Relaxed point defects in TiP4Si2 (R3m)

Each is one defect in a periodic cell, named by the atoms that it adds and removes. Nearby atoms may have rearranged, and its site needn't be the most stable one. Unless it was free, the lattice is the bulk crystal's, which may come from another functional.

Ti in place of one P atom (P35Si18Ti10, charge +1), loosely relaxed in r2SCAN+rVV10:
63
Lattice="-10.6238 0 0 -5.3119 9.2005 0 -1.7706 -1.0223 -12.5024" pbc="T T T"
Ti -7.06 2.042 -12.485
Ti -12.328 5.13 -12.492
Ti -8.922 5.08 -12.499
Ti -10.644 8.131 -12.464
P -12.4 1.024 -11.143
P -5.262 1.024 -11.09
P -8.85 1.051 -11.073
P -14.162 4.087 -11.113
P -7.101 4.137 -11.104
P -15.962 7.197 -11.1
P -10.582 3.928 -11.024
P -12.514 7.267 -11.036
Ti -10.645 6.121 -10.164
Si -8.726 7.265 -9.156
Si -12.395 1.045 -8.9
Si -5.305 1.052 -8.858
Si -14.183 4.088 -8.881
Si -7.083 4.109 -8.868
Si -15.932 7.166 -8.869
Si -8.836 1.054 -8.843
Si -10.583 4.014 -8.707
Si -12.464 7.256 -8.712
P -7.072 2.072 -7.855
P -3.523 2.055 -7.871
P -12.386 5.138 -7.921
P -5.309 5.125 -7.879
P -8.84 5.232 -7.944
P -10.552 8.155 -7.936
P -7.096 8.187 -7.926
P -10.629 1.989 -7.805
P -14.226 8.234 -7.793
P -7.052 -0.012 -4.67
P -8.843 3.058 -4.681
P -10.634 6.121 -4.658
P -10.653 -0.024 -4.618
P -3.519 -0.039 -4.564
P -12.408 3.061 -4.622
P -5.299 3.059 -4.632
P -14.17 6.104 -4.642
P -7.078 6.15 -4.579
Si -10.615 2.045 -3.697
Si -7.082 2.033 -3.687
Si -12.394 5.109 -3.652
Si -8.872 5.094 -3.685
Si -14.151 8.17 -3.721
Si -3.547 2.026 -3.632
Si -5.314 5.095 -3.634
Si -10.634 8.145 -3.644
Si -7.068 8.169 -3.552
P -10.6 2.099 -1.462
P -14.106 8.204 -1.487
P -3.565 1.985 -1.39
P -7.066 2.06 -1.445
P -8.878 5.075 -1.442
P -5.348 5.122 -1.389
P -12.362 5.168 -1.411
P -10.624 8.186 -1.388
P -7.058 8.186 -1.265
Ti -10.491 0.077 -0.142
Ti -7.075 0.043 -0.032
Ti -12.387 3.072 -0.033
Ti -8.803 3.072 -0.043
Ti -14.159 6.166 -0.001

Ti in place of one P atom (P35Si18Ti10, charge +3), loosely relaxed in r2SCAN+rVV10:
63
Lattice="-10.6238 0 0 -5.3119 9.2005 0 -1.7706 -1.0223 -12.5024" pbc="T T T"
Ti -10.505 2.073 -12.455
Ti -15.892 5.088 -12.459
Ti -14.308 8.173 -12.464
Ti -6.955 2.044 -12.388
Ti -7.072 8.183 -12.292
P -5.161 0.715 -11.219
P -12.49 7.197 -11.183
P -14.11 4.062 -11.088
P -7.091 4.136 -11.091
P -10.403 4.426 -11.053
Ti -10.089 7.269 -11.058
P -8.795 1.02 -11.041
P -12.253 1.079 -11.036
P -15.929 7.109 -10.972
Si -5.214 0.971 -8.972
Si -8.514 7.09 -9.04
Si -14.054 4.051 -8.851
Si -12.342 7.124 -8.892
Si -12.238 1.014 -8.791
Si -8.761 1.017 -8.801
Si -10.453 4.129 -8.803
Si -6.967 4.066 -8.828
Si -15.807 7.148 -8.734
P -10.43 8.062 -8.186
P -6.933 1.993 -7.924
P -3.467 1.978 -7.941
P -12.287 5.102 -7.911
P -5.186 5.065 -7.857
P -10.497 2.083 -7.829
P -8.674 5.139 -7.837
P -14.02 8.178 -7.819
P -6.953 8.181 -7.795
P -7.221 0.024 -4.68
P -12.365 3.065 -4.681
P -5.386 3.094 -4.738
P -10.655 6.093 -4.729
P -14.193 6.162 -4.658
P -8.865 3.014 -4.616
P -10.791 -0.034 -4.443
P -7.126 6.233 -4.433
P -3.628 -0.001 -4.336
Si -3.588 2.187 -3.74
Si -12.423 5.11 -3.706
Si -8.915 5.069 -3.698
Si -5.314 5.102 -3.698
Si -10.828 8.109 -3.741
Si -10.643 2.05 -3.589
Si -7.075 2.039 -3.644
Si -14.254 8.178 -3.618
Si -7.196 8.202 -3.319
P -11.067 7.923 -1.55
P -3.461 2.415 -1.547
P -8.901 5.011 -1.465
P -5.151 5.012 -1.469
P -6.92 2.005 -1.378
P -12.37 5.083 -1.434
P -14.318 8.183 -1.362
P -10.519 1.991 -1.332
P -7.315 8.298 -0.932
Ti -4.183 0.295 -0.695
Ti -6.975 5.957 -0.266
Ti -12.285 3.049 -0.005
Ti -10.59 6.099 -0.046

Ti in place of one P atom (P35Si18Ti10, charge +5), loosely relaxed in r2SCAN+rVV10:
63
Lattice="-10.6238 0 0 -5.3119 9.2005 0 -1.7706 -1.0223 -12.5024" pbc="T T T"
Ti -10.611 1.986 -12.383
Ti -7.064 2.133 -12.385
Ti -15.88 5.077 -12.431
Ti -14.193 8.099 -12.382
P -5.284 0.963 -11.129
P -14.067 4.033 -11.102
P -10.447 4.201 -11.064
P -7.149 4.188 -11.051
P -12.216 7.169 -11.145
P -12.532 0.697 -11.02
P -8.819 1 -11.021
P -16.009 7.167 -11.048
Ti -9.783 7.827 -10.961
Si -5.262 1.048 -8.854
Si -14.084 4.044 -8.857
Si -12.366 7.11 -8.878
Si -12.332 0.934 -8.772
Si -8.804 0.99 -8.775
Si -10.531 4.052 -8.803
Si -7.036 4.052 -8.798
Si -15.875 7.141 -8.79
Si -8.644 7.066 -8.755
P -10.516 8.131 -8.094
P -3.483 2.002 -7.877
P -12.32 5.086 -7.904
P -5.234 5.066 -7.903
P -10.578 2.007 -7.835
P -7.021 2.005 -7.844
P -8.779 5.045 -7.77
P -14.081 8.136 -7.849
P -6.966 8.141 -7.71
P -7.131 0.03 -4.734
P -8.795 3.03 -4.671
P -12.35 3.083 -4.734
P -5.375 3.098 -4.743
P -14.162 6.126 -4.724
P -10.604 6.09 -4.732
P -10.721 -0.049 -4.442
P -3.546 0.014 -4.363
P -7.099 6.251 -4.416
Si -3.561 2.198 -3.782
Si -10.747 8.12 -3.774
Si -10.598 2.082 -3.711
Si -12.39 5.113 -3.736
Si -8.875 5.06 -3.693
Si -5.286 5.112 -3.716
Si -14.151 8.143 -3.715
Si -7.048 2.02 -3.642
Si -7.133 8.221 -3.318
P -3.525 2.474 -1.572
P -10.95 7.942 -1.568
P -10.512 2.121 -1.467
P -5.169 5.071 -1.473
P -14.052 8.055 -1.468
P -8.882 4.927 -1.449
P -12.358 5.093 -1.442
P -6.947 1.945 -1.339
P -7.365 8.343 -0.863
Ti -4.269 0.436 -0.637
Ti -10.43 0.031 -0.231
Ti -7.041 5.938 -0.229
Ti -12.321 3.028 -0.047
Ti -10.552 6.064 -0.033

Ti in place of one P atom (P35Si18Ti10, charge +2, atomic moments summing to 0.7 μB), loosely relaxed in r2SCAN+rVV10:
63
Lattice="-10.6238 0 0 -5.3119 9.2005 0 -1.7706 -1.0223 -12.5024" pbc="T T T"
Ti -7.064 2.054 -12.487
Ti -12.344 5.137 -12.496
Ti -8.901 5.101 -12.485
Ti -10.652 8.149 -12.492
P -12.39 1.027 -11.135
P -8.844 1.047 -11.072
P -5.268 1.021 -11.097
P -14.176 4.09 -11.115
P -7.095 4.137 -11.095
P -15.96 7.194 -11.098
P -10.588 3.939 -11.02
P -12.514 7.265 -11.029
Ti -10.64 6.118 -10.163
Si -8.722 7.253 -9.129
Si -12.395 1.042 -8.89
Si -5.312 1.049 -8.859
Si -14.195 4.083 -8.882
Si -7.082 4.101 -8.857
Si -15.932 7.163 -8.863
Si -8.834 1.049 -8.836
Si -10.582 3.994 -8.687
Si -12.468 7.263 -8.706
P -3.529 2.052 -7.874
P -12.388 5.134 -7.944
P -5.312 5.125 -7.87
P -8.845 5.221 -7.935
P -10.551 8.152 -7.938
P -7.092 8.187 -7.915
P -10.628 1.972 -7.789
P -7.073 2.065 -7.847
P -14.23 8.231 -7.782
P -7.053 -0.012 -4.679
P -8.836 3.064 -4.677
P -10.65 -0.025 -4.628
P -3.517 -0.034 -4.572
P -12.403 3.063 -4.628
P -5.298 3.062 -4.641
P -14.166 6.106 -4.641
P -10.624 6.114 -4.649
P -7.081 6.15 -4.571
Si -10.611 2.043 -3.711
Si -7.076 2.031 -3.697
Si -12.392 5.108 -3.657
Si -8.866 5.09 -3.67
Si -10.632 8.148 -3.662
Si -14.15 8.173 -3.727
Si -3.546 2.031 -3.648
Si -5.312 5.096 -3.641
Si -7.067 8.176 -3.564
P -10.591 2.091 -1.471
P -14.117 8.209 -1.487
P -3.567 2.004 -1.402
P -7.059 2.052 -1.449
P -8.866 5.094 -1.413
P -5.354 5.132 -1.394
P -12.364 5.168 -1.414
P -10.651 8.181 -1.401
P -7.054 8.188 -1.268
Ti -10.497 0.074 -0.136
Ti -7.077 0.041 -0.036
Ti -12.378 3.073 -0.034
Ti -8.803 3.06 -0.049
Ti -14.162 6.167 -0.007

Ti in place of one P atom (P35Si18Ti10, charge +4, atomic moments summing to 0.9 μB), loosely relaxed in r2SCAN+rVV10:
63
Lattice="-10.6238 0 0 -5.3119 9.2005 0 -1.7706 -1.0223 -12.5024" pbc="T T T"
Ti -14.059 2.035 -12.499
Ti -10.507 2.07 -12.456
Ti -15.902 5.086 -12.459
Ti -6.962 2.061 -12.389
Ti -12.36 -0.986 -12.343
P -5.162 0.737 -11.181
P -12.521 7.176 -11.16
P -8.786 1.006 -11.059
P -14.109 4.068 -11.084
P -7.098 4.143 -11.077
P -12.26 1.084 -11.033
P -10.42 4.433 -11.031
P -15.936 7.118 -10.992
Ti -10.13 7.284 -10.998
Si -8.513 7.087 -8.995
Si -5.212 0.979 -8.93
Si -12.349 7.104 -8.857
Si -12.247 1.016 -8.784
Si -8.756 1.013 -8.813
Si -14.067 4.05 -8.841
Si -10.459 4.132 -8.782
Si -6.976 4.061 -8.816
Si -15.814 7.151 -8.749
P -10.435 8.054 -8.17
P -6.943 1.99 -7.903
P -3.464 1.984 -7.908
P -12.299 5.086 -7.881
P -5.198 5.074 -7.858
P -10.493 2.076 -7.837
P -8.679 5.136 -7.812
P -14.031 8.179 -7.823
P -6.944 8.185 -7.783
P -5.369 3.091 -4.751
P -7.198 0.019 -4.691
P -12.352 3.071 -4.695
P -10.652 6.081 -4.743
P -14.182 6.156 -4.664
P -8.852 3.013 -4.63
P -10.788 -0.035 -4.456
P -3.603 -0.004 -4.369
P -7.12 6.222 -4.449
Si -3.571 2.18 -3.76
Si -10.801 8.104 -3.767
Si -7.061 2.037 -3.663
Si -12.415 5.109 -3.707
Si -8.91 5.066 -3.711
Si -5.307 5.098 -3.709
Si -10.633 2.051 -3.614
Si -14.244 8.179 -3.647
Si -7.184 8.188 -3.34
P -3.454 2.415 -1.556
P -11.024 7.937 -1.566
P -8.903 4.999 -1.476
P -5.165 5.018 -1.474
P -10.518 2.008 -1.354
P -6.907 2.001 -1.386
P -12.372 5.092 -1.431
P -14.325 8.174 -1.389
P -7.344 8.296 -0.899
Ti -4.205 0.338 -0.656
Ti -6.999 5.935 -0.247
Ti -10.587 6.098 -0.049
Ti -12.544 9.175 -0.005

P in place of one Si atom (P77Si37Ti19, charge +1), relaxed in r2SCAN+rVV10:
133
Lattice="-3.5413 -8.1782 12.5024 -8.8532 -1.0223 -12.5024 5.3119 -7.1559 -12.5024" pbc="T T T"
P -3.543 -8.174 -20.36
P -3.539 -10.215 -17.118
P -5.304 -7.16 -17.12
P -1.776 -7.159 -17.12
Si -5.308 -11.248 -16.157
Si 0.006 -8.177 -16.158
Si -5.311 -5.109 -16.158
Si -3.538 -8.178 -16.131
P -5.312 -11.251 -13.916
P -1.764 -11.25 -13.917
P -7.09 -8.175 -13.916
P -3.54 -8.175 -13.872
P 0.009 -8.171 -13.917
P -5.318 -5.101 -13.917
P -1.765 -5.098 -13.917
Ti -7.084 -16.352 -12.496
Ti -5.316 -13.293 -12.504
Ti -7.088 -10.225 -12.511
Ti -3.539 -10.242 -12.512
Ti 0.009 -10.22 -12.512
Ti 1.778 -7.15 -12.505
Ti -5.331 -7.139 -12.512
Ti -1.751 -7.136 -12.512
Ti -7.088 -4.077 -12.504
Ti -3.545 -4.074 -12.512
P -7.083 -14.312 -11.078
P -3.544 -14.309 -11.084
P -5.315 -11.246 -11.093
P -1.767 -11.241 -11.092
P -7.082 -8.184 -11.092
P -3.541 -8.178 -11.105
P -0.001 -8.18 -11.093
P 3.537 -8.177 -11.078
P -8.852 -5.111 -11.083
P -5.313 -5.109 -11.092
P -1.779 -5.108 -11.093
P 1.765 -5.115 -11.084
P -7.085 -2.047 -11.078
Si -5.331 -11.233 -8.863
Si -1.751 -11.232 -8.862
Si -7.084 -8.197 -8.862
P -3.542 -8.175 -8.912
Si 0 -8.197 -8.863
Si -5.295 -5.098 -8.862
Si -1.791 -5.096 -8.862
Si -7.081 -14.305 -8.837
Si -3.543 -14.304 -8.845
Si -8.862 -11.253 -8.842
Si 1.782 -11.245 -8.841
Si 3.534 -8.175 -8.837
Si -8.849 -5.111 -8.845
Si 1.764 -5.112 -8.845
Si -7.082 -2.047 -8.837
Si -3.547 -2.03 -8.842
P -8.861 -13.293 -7.86
P -5.303 -13.267 -7.861
P -1.782 -13.266 -7.862
P -7.09 -10.223 -7.86
P -3.542 -10.157 -7.9
P 0.006 -10.222 -7.859
P 3.547 -10.219 -7.86
P -8.833 -7.153 -7.861
P -5.262 -7.182 -7.896
P -1.825 -7.181 -7.899
P 1.746 -7.152 -7.86
P -7.074 -4.104 -7.86
P -3.544 -4.077 -7.859
P -0.015 -4.102 -7.861
P -5.317 -1.011 -7.861
P -1.769 -15.332 -4.633
P -7.082 -12.265 -4.629
P -3.539 -12.26 -4.631
P 0.003 -12.266 -4.631
P -8.851 -9.201 -4.632
P -5.309 -9.199 -4.625
P -1.769 -9.2 -4.624
P 1.772 -9.202 -4.628
P -10.621 -6.134 -4.632
P -7.075 -6.137 -4.631
P -3.538 -6.134 -4.624
P -0.003 -6.135 -4.63
P -5.308 -3.067 -4.628
P -1.77 -3.065 -4.631
P 1.771 -3.067 -4.633
Si -5.308 -13.286 -3.656
Si -1.766 -13.288 -3.656
Si 1.775 -13.291 -3.654
Si -10.622 -10.222 -3.655
Si -7.08 -10.221 -3.652
Si 0.003 -10.225 -3.651
Si -8.849 -7.158 -3.656
Si 1.772 -7.156 -3.655
Si -7.076 -4.092 -3.656
Si -3.536 -4.089 -3.651
Si 0.001 -4.087 -3.656
Si -1.767 -1.021 -3.655
Si -3.538 -10.22 -3.646
Si -5.306 -7.157 -3.646
Si -1.768 -7.157 -3.645
P -1.771 -13.285 -1.415
P 1.769 -13.29 -1.413
P -10.626 -10.215 -1.414
P -7.083 -10.21 -1.412
P -3.542 -10.214 -1.407
P -0.005 -10.225 -1.411
P -8.85 -7.153 -1.415
P -5.306 -7.151 -1.406
P -1.77 -7.155 -1.406
P -3.531 -4.088 -1.411
P 0.001 -4.086 -1.415
P -1.766 -1.019 -1.414
Ti -3.539 -12.256 0.001
Ti -0.002 -12.268 0.004
Ti -8.858 -9.193 0.004
Ti -5.314 -9.191 0.011
Ti -1.771 -9.198 0.011
Ti -7.081 -6.134 0.002
Ti -3.536 -6.128 0.012
Ti -0.004 -6.126 0.002
Ti -1.766 -3.06 0.004
P -7.09 -10.222 1.42
P -3.547 -10.225 1.427
P 0.001 -10.229 1.421
P -1.765 -7.158 1.428
P -5.313 -7.15 1.427
P -3.54 -4.085 1.421
Si -3.555 -10.223 3.667
Si -1.762 -7.163 3.668
Si -5.308 -7.141 3.667
P -5.322 -9.188 4.644
P -1.776 -9.208 4.644
P -3.531 -6.126 4.645
P -3.54 -8.178 7.871

Si in place of one P atom (P75Si39Ti19, charge -1), relaxed in r2SCAN+rVV10:
133
Lattice="-3.5413 -8.1782 12.5024 -8.8532 -1.0223 -12.5024 5.3119 -7.1559 -12.5024" pbc="T T T"
P -3.546 -8.176 -20.368
P -3.532 -10.217 -17.123
P -5.308 -7.172 -17.122
P -1.783 -7.155 -17.123
Si -5.299 -11.237 -16.151
Si -0.014 -8.178 -16.153
Si -3.538 -8.182 -16.143
Si -5.305 -5.132 -16.149
P -5.31 -11.239 -13.912
P -1.776 -11.248 -13.908
P -7.084 -8.177 -13.908
P -3.544 -8.176 -13.905
P -0.008 -8.184 -13.914
P -5.311 -5.118 -13.909
P -1.77 -5.115 -13.907
Ti -5.323 -13.292 -12.514
Ti -7.087 -10.224 -12.503
Ti -3.546 -10.223 -12.494
Ti -0.001 -10.224 -12.499
Ti -5.315 -7.154 -12.493
Ti -1.769 -7.159 -12.494
Ti 1.777 -7.164 -12.52
Ti -7.086 -4.081 -12.505
Ti -3.546 -4.089 -12.497
P -7.085 -14.34 -11.096
P -3.553 -14.318 -11.085
P -5.32 -11.255 -11.087
P -1.775 -11.251 -11.083
P -7.089 -8.184 -11.083
P -3.544 -8.185 -11.081
P 0.005 -8.184 -11.088
P 3.553 -8.176 -11.094
P -8.858 -5.11 -11.082
P -5.319 -5.113 -11.084
P -1.775 -5.116 -11.084
P 1.771 -5.124 -11.085
P -7.103 -2.038 -11.09
Si -7.086 -14.318 -8.857
Si -0.001 -8.181 -8.851
Si 3.544 -8.177 -8.856
Si -7.091 -2.042 -8.852
Si -3.545 -14.314 -8.848
Si -8.856 -11.248 -8.845
Si -5.315 -11.248 -8.849
Si -1.773 -11.246 -8.844
Si 1.769 -11.246 -8.844
Si -7.085 -8.181 -8.844
Si -3.544 -8.18 -8.843
Si -8.855 -5.111 -8.845
Si -5.315 -5.111 -8.846
Si -1.775 -5.113 -8.845
Si 1.768 -5.114 -8.849
Si -3.547 -2.047 -8.845
P -8.854 -13.293 -7.873
P -5.319 -13.291 -7.873
P -1.777 -13.288 -7.863
P -7.084 -10.225 -7.868
P -3.546 -10.224 -7.867
P -0.003 -10.221 -7.866
P 3.538 -10.218 -7.871
P -8.854 -7.155 -7.865
P -5.316 -7.155 -7.867
P -1.772 -7.157 -7.868
P 1.769 -7.159 -7.874
P -7.085 -4.085 -7.87
P -3.546 -4.09 -7.863
P -0.004 -4.094 -7.862
P -5.32 -1.023 -7.87
P -1.799 -15.347 -4.629
P -7.08 -12.274 -4.621
P -3.538 -12.268 -4.622
P -0.006 -12.242 -4.629
P -8.823 -9.212 -4.625
P -5.297 -9.212 -4.617
P -1.772 -9.19 -4.616
P 1.772 -9.201 -4.623
P -10.616 -6.107 -4.628
P -7.08 -6.143 -4.62
P -3.554 -6.147 -4.615
P -0.003 -6.137 -4.623
P -5.316 -3.072 -4.622
P -1.793 -3.093 -4.63
P 1.795 -3.093 -4.628
Si -1.759 -13.299 -3.662
Si 1.774 -13.289 -3.69
Si -10.616 -10.231 -3.689
Si -8.86 -7.164 -3.66
Si 0.002 -4.084 -3.662
Si -1.774 -1.031 -3.691
Si -5.308 -13.291 -3.645
Si -7.066 -10.226 -3.645
Si -3.529 -10.227 -3.638
Si -0.004 -10.217 -3.647
Si -5.315 -7.171 -3.636
Si -1.773 -7.152 -3.638
Si 1.769 -7.16 -3.645
Si -7.079 -4.097 -3.645
Si -3.545 -4.105 -3.648
P -1.772 -13.292 -1.418
P 1.768 -13.262 -1.43
P -10.6 -10.242 -1.431
P -7.074 -10.225 -1.407
P -3.539 -10.223 -1.397
P -0.005 -10.219 -1.408
P -8.856 -7.157 -1.416
P -5.315 -7.162 -1.396
P -1.773 -7.156 -1.398
P -3.546 -4.099 -1.408
P 0.002 -4.093 -1.418
P -1.794 -1.04 -1.431
Ti -3.538 -12.275 0.004
Ti 0.003 -12.274 -0.007
Ti -8.866 -9.204 -0.011
Ti -5.316 -9.205 0.018
Ti -1.771 -9.202 0.015
Ti -7.093 -6.135 0.006
Ti -3.545 -6.132 0.016
Ti -0.001 -6.126 0.004
Ti -1.771 -3.061 -0.012
P -7.101 -10.228 1.419
P -3.542 -10.235 1.431
P -0.002 -10.234 1.418
P -5.317 -7.161 1.429
P -1.776 -7.16 1.427
P -3.543 -4.092 1.417
Si -3.546 -10.225 3.672
Si -5.315 -7.159 3.67
Si -1.774 -7.158 3.67
P -1.771 -9.203 4.649
P -5.322 -9.202 4.651
P -3.545 -6.13 4.65
Si -3.54 -8.188 7.721
Ti -3.543 -8.181 12.465
